Relaxed structures from a DFT study of the aqueous cleavage of the Si-N bond of Si(NH2)2(OH)-NHSiH3 (a cluster model of silicon nitride) by H2SO4; 3 further explicit waters, its parts already together

They can include metastable forms and fragments. Learned potentials proposed many of the starting structures.

The reactants' complex (17 H, 3 N, 8 O, 1 S and 2 Si atoms, singlet), relaxed in B3LYP-D4 in a continuum of water:
31
pbc="F F F"
N -0.829 0.079 1.048
Si 0.679 -0.883 0.768
N 1.708 0.369 -0.031
O 0.335 -2.085 -0.218
N 1.43 -1.353 2.193
Si 1.413 -2.893 3.028
O -1.113 -0.524 -3.31
S -2.164 -0.785 -2.295
O -3.485 -0.92 -2.919
O -2.176 0.343 -1.299
O -1.825 -2.042 -1.547
O 0.292 2.667 0.997
O -0.951 2.77 -1.438
O 0.964 1.051 -2.546
H -0.179 2.891 0.156
H -1.411 0.164 0.161
H 1.641 1.287 0.449
H 2.701 0.102 -0.053
H 0.45 1.852 -2.309
H 1.975 -0.624 2.664
H 0.315 -3.701 2.456
H 1.187 -2.653 4.473
H 2.701 -3.609 2.859
H 1.419 0.573 -1.048
H -0.52 -2.09 -0.791
H 0.224 3.445 1.568
H -1.504 3.473 -1.81
H -1.498 1.945 -1.46
H 0.26 0.423 -2.852
H -1.431 -0.333 1.772
H -0.607 1.059 1.333

The products' complex (17 H, 3 N, 8 O, 1 S and 2 Si atoms, singlet), relaxed in B3LYP-D4 in a continuum of water:
31
pbc="F F F"
N 0.549 -0.62 -2.581
Si 1.023 -0.669 -0.704
N 1.452 -0.813 1.171
O 1.033 0.964 -0.708
N 0.468 2.604 1.409
Si -0.838 3.565 0.755
O -1.849 -2.702 1.085
S -1.702 -1.381 0.479
O -2.8 -1.046 -0.424
O -0.43 -1.521 -0.46
O -1.402 -0.328 1.439
O -2.07 0.708 -2.49
O 2.363 -1.602 -0.985
O 0.728 -3.593 1.863
H -0.351 -0.115 -2.685
H 0.421 -1.547 -3.001
H 2.381 -0.437 1.383
H 1.434 -1.8 1.482
H 0.749 -3.818 2.805
H 0.212 1.992 2.188
H -1.845 2.639 0.185
H -1.51 4.439 1.753
H -0.261 4.414 -0.313
H 1.299 3.132 1.689
H 0.921 1.513 0.125
H -1.954 1.578 -2.078
H 0.775 -0.319 1.761
H 2.587 -1.847 -1.894
H -2.41 0.138 -1.766
H 1.24 -0.124 -3.154
H -0.214 -3.403 1.671

An intermediate (17 H, 3 N, 8 O, 1 S and 2 Si atoms, singlet), relaxed in B3LYP-D4 in a continuum of water:
31
pbc="F F F"
N -0.313 0.502 -3.152
Si -0.209 -0.295 -1.359
N 0.423 1.317 -0.714
O 0.942 -1.293 -1.986
N -1.904 -0.512 -1.307
Si -2.842 -1.215 -0.023
O 1.886 -0.964 1.728
S 0.854 -1.85 1.15
O 0.037 -2.473 2.175
O 1.445 -2.803 0.202
O -0.101 -0.936 0.329
O -0.941 2.013 1.674
O 3.139 0.901 0.111
O 1.055 1.127 3.321
H -0.945 1.308 -3.224
H 0.604 0.812 -3.491
H 0.345 2.116 -1.35
H -0.089 1.58 0.163
H 0.777 0.779 4.182
H -2.454 -0.214 -2.111
H -4.249 -1.199 -0.502
H -2.472 -2.618 0.273
H -2.784 -0.434 1.239
H 1.433 1.25 -0.449
H 1.277 -1.976 -1.364
H -1.687 1.399 1.757
H -0.278 1.695 2.337
H 3.486 1.618 0.663
H 2.839 0.212 0.746
H -0.644 -0.188 -3.834
H 1.368 0.341 2.816

An intermediate (17 H, 3 N, 8 O, 1 S and 2 Si atoms, singlet), relaxed in B3LYP-D4 in a continuum of water:
31
pbc="F F F"
N -1.296 -2.425 -0.719
Si -1.006 -0.534 -0.255
N -0.632 1.349 0.225
O 0.356 -0.607 -1.212
N -2.557 -0.121 -0.892
Si -3.455 1.351 -1.078
O 3.345 -0.464 1.863
S 2.39 0.675 2.404
O 3.164 1.318 3.447
O 1.169 0.021 2.888
O 2.094 1.56 1.265
O 2.218 1.317 -1.497
O -0.84 -1.013 1.323
O 2.33 -2.019 0.067
H -1.437 -2.581 -1.722
H -2.099 -2.837 -0.234
H -1.28 1.721 0.927
H 0.312 1.447 0.64
H 3.019 -2.279 -0.564
H -3.09 -0.911 -1.254
H -4.737 1.01 -1.736
H -2.723 2.346 -1.906
H -3.73 2.006 0.229
H 2.337 1.466 -0.534
H 0.931 0.185 -1.372
H 1.637 -1.563 -0.471
H -0.64 2.001 -0.566
H -0.179 -0.57 1.9
H 1.967 2.182 -1.856
H -0.48 -2.983 -0.449
H 2.911 -1.048 1.14

An intermediate (17 H, 3 N, 8 O, 1 S and 2 Si atoms, singlet), relaxed in B3LYP-D4 in a continuum of water:
31
pbc="F F F"
N 0.969 1.728 0.679
Si 0.545 0.235 -0.477
N 0.947 1.355 -2.023
O -1.088 0.818 -0.462
N 0.135 -0.907 1.079
Si -1.032 -2.264 0.864
O -0.171 -2.969 -3.064
S 0.791 -1.976 -2.61
O 1.944 -2.567 -1.914
O 0.023 -1.112 -1.552
O 1.209 -1.048 -3.67
O -2.659 1.577 1.598
O 2.193 -0.222 -0.391
O -0.529 1.04 3.18
H 1.978 1.905 0.705
H 0.517 2.595 0.369
H 1.799 1.913 -1.912
H 1.105 0.745 -2.84
H -0.733 0.632 4.034
H 1.03 -1.293 1.404
H -1.429 -2.683 2.23
H -2.216 -1.792 0.128
H -0.338 -3.374 0.189
H -1.399 1.281 2.771
H -1.667 0.354 -1.081
H -2.878 2.513 1.48
H 0.188 1.998 -2.265
H 2.384 -1.095 -0.782
H -2.101 1.336 0.811
H 0.667 1.591 1.654
H -0.184 -0.313 1.869

An intermediate (17 H, 3 N, 8 O, 1 S and 2 Si atoms, singlet), relaxed in B3LYP-D4 in a continuum of water:
31
pbc="F F F"
N -1.008 -1.023 0.651
Si -0.823 0.609 -0.407
N -0.333 2.108 -1.558
O 0.36 -0.392 -1.538
N -1.794 1.599 0.679
Si -1.307 2.415 2.106
O 1.751 -0.82 1.657
S 2.015 0.432 0.922
O 2.731 1.413 1.716
O 0.636 1.057 0.595
O 2.661 0.152 -0.378
O 0.116 -2.957 -1.558
O -2.126 0.163 -1.415
O 1.87 -3.312 0.46
H -1.14 -1.871 0.093
H -1.835 -0.93 1.247
H -1.182 2.577 -1.886
H 0.219 2.808 -1.054
H 2.786 -3.494 0.197
H -2.776 1.688 0.427
H -2.523 3.049 2.69
H -0.313 3.502 1.887
H -0.736 1.519 3.149
H 0.802 -3.187 -0.874
H 1.325 -0.251 -1.33
H 0.395 -3.392 -2.378
H 0.202 1.846 -2.391
H -1.902 -0.299 -2.234
H 0.235 -1.4 -1.618
H -0.203 -1.192 1.268
H 1.894 -2.419 0.875

An intermediate (17 H, 3 N, 8 O, 1 S and 2 Si atoms, singlet), relaxed in B3LYP-D4 in a continuum of water:
31
pbc="F F F"
N 1.277 1.476 0.301
Si 0.815 0.192 -1.082
N 0.378 -1.104 -2.464
O -0.459 1.061 -1.599
N 0.524 -1.096 0.193
Si 1.859 -2.272 0.574
O -0.993 2.077 1.959
S -1.593 0.778 2.415
O -2.549 0.302 1.378
O -2.268 0.96 3.709
O -0.476 -0.211 2.545
O -2.125 -1.829 -0.26
O 2.348 0.187 -1.694
O -1.52 3.191 -0.41
H 1.566 2.367 -0.12
H 2.06 1.184 0.898
H 1.01 -1.91 -2.52
H -0.575 -1.474 -2.371
H -2.463 3.234 -0.629
H 0.218 -0.673 1.123
H 2.985 -1.466 1.083
H 1.317 -3.187 1.596
H 2.195 -2.972 -0.68
H -0.356 -1.615 -0.064
H -0.809 1.884 -1.155
H -2.358 -1.104 0.374
H 0.418 -0.649 -3.382
H -1.477 2.835 0.516
H -2.464 -2.642 0.143
H 0.488 1.712 0.94
H 3.028 0.765 -1.319

An intermediate (17 H, 3 N, 8 O, 1 S and 2 Si atoms, singlet), relaxed in B3LYP-D4 in a continuum of water:
31
pbc="F F F"
N -0.015 1.449 1.201
Si 1.077 0.229 0.58
N 1.59 -0.218 2.436
O 0.471 -1.318 0.482
N 2.719 0.557 0.16
Si 3.356 0.967 -1.395
O 0.046 0.644 -3.498
S -0.432 0.232 -2.19
O -1.696 0.912 -1.83
O 0.629 0.667 -1.167
O -0.571 -1.237 -2.065
O -2.765 -2.544 -0.997
O -3.399 -0.174 -0.211
O -2.36 0.299 2.029
H -1.984 -2.195 -1.486
H 0.27 1.939 2.05
H 2.056 0.546 2.936
H 0.773 -0.481 2.997
H -2.138 -0.515 2.507
H 3.422 0.492 0.894
H 4.83 1.084 -1.212
H 2.873 2.267 -1.926
H 3.119 -0.069 -2.431
H 2.226 -1.021 2.465
H 0.089 -1.551 -0.388
H -3.349 -2.922 -1.672
H -2.76 0.299 -0.846
H -3.277 -1.161 -0.448
H -3.003 -0.021 0.749
H -0.325 2.143 0.522
H -1.473 0.702 1.751

A reactant or product on its own (6 H, 2 N, 5 O, 1 S and 1 Si atoms, singlet), relaxed in B3LYP-D4 in a continuum of water:
15
pbc="F F F"
N -1.604 -0.479 -0.352
Si -0.337 0.695 0.262
N 0.399 1.53 -0.976
O -1.24 1.552 1.289
O 0.721 -0.288 1.042
S 1.676 -1.482 0.432
O 2.015 -2.256 1.607
O 0.81 -2.167 -0.521
O 2.789 -0.782 -0.182
H -2.192 -0.865 0.401
H -2.245 -0.066 -1.044
H 1.299 1.258 -1.366
H -0.054 2.278 -1.498
H -0.9 2.357 1.711
H -1.139 -1.284 -0.804
